Relaxed structures from a DFT study of these cases:
- bulk polar (Pca21) Hf0.5Zr0.5O2; ordered alloy, stress-free
- bulk rock-salt TiC; stress-free
- a shorted capacitor of polar (Pca21) Hf0.5Zr0.5O2 (001) between Ti-ended TiC(111) electrodes; 8 cation planes thick, ordered alloy, rock-salt TiC strained to fit the film, abrupt single-domain model

They can include metastable forms, forms that only their symmetry keeps from distorting, and reference structures, such as a clean host or a free molecule. Many lattices were held, and may come from another functional. Learned potentials proposed many of the starting structures, and made any amorphous part.

A periodic stack of film and electrode (30 C, 24 Hf, 96 O, 40 Ti and 24 Zr atoms), relaxed in r2SCAN+rVV10 with its third lattice vector free:
214
Lattice="5.2453 0 0 0.0046 15.1053 0 -1.6232 4.0569 30.2136" pbc="T T T"
O 3.466 0.969 0.673
O 0.834 1.634 0.748
O 3.513 5.995 0.702
O 0.86 6.599 0.689
O 0.846 11.631 0.727
O 3.458 11.014 0.853
O 1.468 14.086 1.047
O 4.097 3.581 1.101
O 1.43 9.019 1.084
O 4.1 13.637 1.106
O 1.451 4.024 1.195
O 4.105 8.638 1.161
Hf 0.217 7.648 2.416
Hf 0.193 12.643 2.425
Zr 2.822 15.063 2.419
Hf 0.22 2.646 2.461
Zr 2.848 4.982 2.457
Zr 2.802 9.96 2.48
O 4.578 0.958 3.182
O 1.943 1.617 3.206
O 4.614 5.979 3.209
O 1.976 6.666 3.174
O 1.929 11.667 3.201
O 4.559 11.033 3.267
O 3.895 3.604 3.697
O 1.261 3.986 3.732
O 3.885 8.626 3.715
O 1.222 8.997 3.697
O 3.862 13.694 3.67
O 1.223 14.035 3.652
Hf -0.116 15.028 4.947
Zr 2.504 2.607 4.995
Hf -0.117 4.955 4.99
Zr 2.502 7.628 4.992
Hf -0.128 9.985 4.993
Zr 2.51 12.666 4.959
O 3.384 0.906 5.689
O 0.749 1.592 5.727
O 3.368 5.927 5.694
O 0.744 6.627 5.733
O 3.375 10.979 5.72
O 0.76 11.655 5.743
O 1.439 9.001 6.241
O 4.102 13.661 6.224
O 1.457 14.04 6.217
O 4.085 3.582 6.253
O 1.438 3.968 6.258
O 4.08 8.615 6.25
Hf 0.219 2.615 7.519
Zr 2.831 4.957 7.523
Hf 0.208 7.648 7.52
Zr 2.824 9.994 7.518
Hf 0.22 12.691 7.495
Zr 2.841 15.042 7.497
O 1.976 1.636 8.221
O 1.969 6.665 8.219
O 4.601 16.035 8.247
O 4.583 5.964 8.256
O 4.585 11.022 8.257
O 1.953 11.691 8.254
O 3.901 3.592 8.795
O 1.254 3.984 8.792
O 3.891 8.636 8.77
O 1.249 9.016 8.773
O 3.9 13.673 8.772
O 1.259 14.054 8.772
Hf -0.111 10.001 10.022
Zr 2.517 12.685 10.039
Hf -0.115 15.02 10.032
Zr 2.499 2.625 10.063
Hf -0.143 4.947 10.062
Zr 2.511 7.614 10.052
O 0.712 6.653 10.736
O 0.753 1.594 10.758
O 3.384 5.953 10.815
O 3.399 11.008 10.778
O 0.776 11.657 10.83
O 3.39 16.016 10.766
O 4.059 3.592 11.349
O 1.417 3.978 11.322
O 4.082 8.649 11.266
O 1.44 9.017 11.3
O 4.111 13.658 11.326
O 1.463 14.042 11.323
Hf 0.202 7.676 12.529
Hf 0.218 2.598 12.556
Zr 2.847 9.996 12.558
Hf 0.261 12.698 12.587
Zr 2.877 15.035 12.58
Zr 2.806 4.92 12.69
O 1.915 6.69 13.144
O -0.611 15.988 13.327
O 1.985 16.729 13.302
O -0.642 11.034 13.371
O 1.961 11.659 13.401
O 4.498 6.092 13.497
O 1.169 3.981 13.822
O 3.954 8.653 13.754
O 1.327 8.983 13.841
O 3.969 3.459 13.863
O 3.981 13.622 13.879
O 1.362 14.073 13.875
Zr 2.586 7.435 14.964
Zr 2.426 2.73 15.093
Hf -0.05 9.949 15.055
Hf -0.12 14.978 15.104
Hf -0.416 4.925 15.163
Zr 2.514 12.696 15.165
O 0.982 6.331 15.952
O 3.804 16.328 15.994
O 1.162 16.371 16.04
O 1.259 11.241 16.117
O 3.887 11.328 16.104
O 3.913 8.816 16.159
O 0.985 3.734 16.318
O 1.307 8.714 16.372
O 1.209 13.848 16.412
O 3.884 13.834 16.397
O 3.754 6.346 16.463
O 3.708 3.694 16.565
Zr 2.238 5.126 17.229
Hf -0.047 12.451 17.346
Hf -0.107 7.688 17.441
Zr 2.616 10.037 17.43
Hf -0.134 17.376 17.405
Zr 2.575 15.154 17.503
O 0.795 15.782 18.627
O 3.44 16.962 18.64
O 0.863 6.331 18.667
O 3.431 8.032 18.693
O 0.69 3.48 18.853
O 3.29 4.977 18.952
Ti 1.525 11.028 20.05
Ti -1.046 15.565 20.05
Ti -1.068 3.506 20.148
Ti -1.076 6.478 20.14
Ti 1.645 7.967 20.073
Ti -1.074 9.465 20.055
Ti 4.125 12.511 20.067
Ti 1.491 14.074 20.069
Ti 1.563 17.067 20.11
Ti 1.552 4.964 20.179
C -0.208 11.01 21.131
C 2.388 12.531 21.117
C -0.222 14.028 21.138
C 2.439 3.469 21.236
C -0.199 4.978 21.245
C 2.446 6.493 21.235
C -0.155 7.991 21.171
C 2.441 9.506 21.164
C 2.429 15.553 21.167
C -0.18 17.066 21.191
Ti 0.682 3.47 22.543
Ti 0.693 6.5 22.544
Ti 3.319 8.005 22.532
Ti 0.692 9.5 22.498
Ti 3.295 11.004 22.493
Ti 0.662 12.522 22.482
Ti 3.292 14.043 22.48
Ti 0.684 15.549 22.5
Ti 3.311 17.056 22.505
Ti 3.31 4.99 22.561
C -1.066 3.472 23.741
C 1.569 8.004 23.749
C -1.054 9.511 23.724
C 1.559 11.017 23.7
C -1.075 12.523 23.691
C 1.545 14.031 23.691
C -1.069 15.542 23.691
C 1.56 17.06 23.715
C 1.554 4.986 23.76
C -1.06 6.497 23.766
Ti 2.433 3.466 24.922
Ti -0.18 7.998 24.941
Ti 2.447 9.512 24.943
Ti -0.183 11.027 24.924
Ti 2.429 12.537 24.894
Ti -0.202 14.037 24.903
Ti 2.423 15.539 24.904
Ti -0.193 17.046 24.904
Ti -0.185 4.99 24.977
Ti 2.437 6.495 24.989
C 0.68 12.541 26.244
C 3.286 14.035 26.234
C 0.666 15.54 26.21
C 3.315 17.05 26.195
C 3.297 4.977 26.322
C 0.684 6.49 26.315
C 3.317 7.993 26.307
C 0.717 9.53 26.3
C 3.328 11.027 26.268
C 0.693 18.585 26.266
Ti -1.012 9.463 27.338
Ti 1.63 11.112 27.317
Ti -1.097 12.576 27.345
Ti -1.065 15.555 27.315
Ti 1.577 17.058 27.278
Ti -1.097 18.496 27.326
Ti 1.599 4.918 27.404
Ti -1.018 6.529 27.444
Ti 1.507 8.012 27.417
Ti 1.51 14.055 27.351
O -0.16 17.026 28.548
O -0.325 14.042 28.649
O 2.393 18.415 28.645
O 2.378 12.675 28.732
O 2.419 15.538 28.671
O -0.257 8.052 28.755
Hf 3.425 14.117 30.1
Hf 3.532 4.091 30.203
Zr 0.886 6.675 30.151
Hf 3.561 9.015 30.172
Zr 0.937 11.641 30.178
Zr 0.966 16.653 30.189
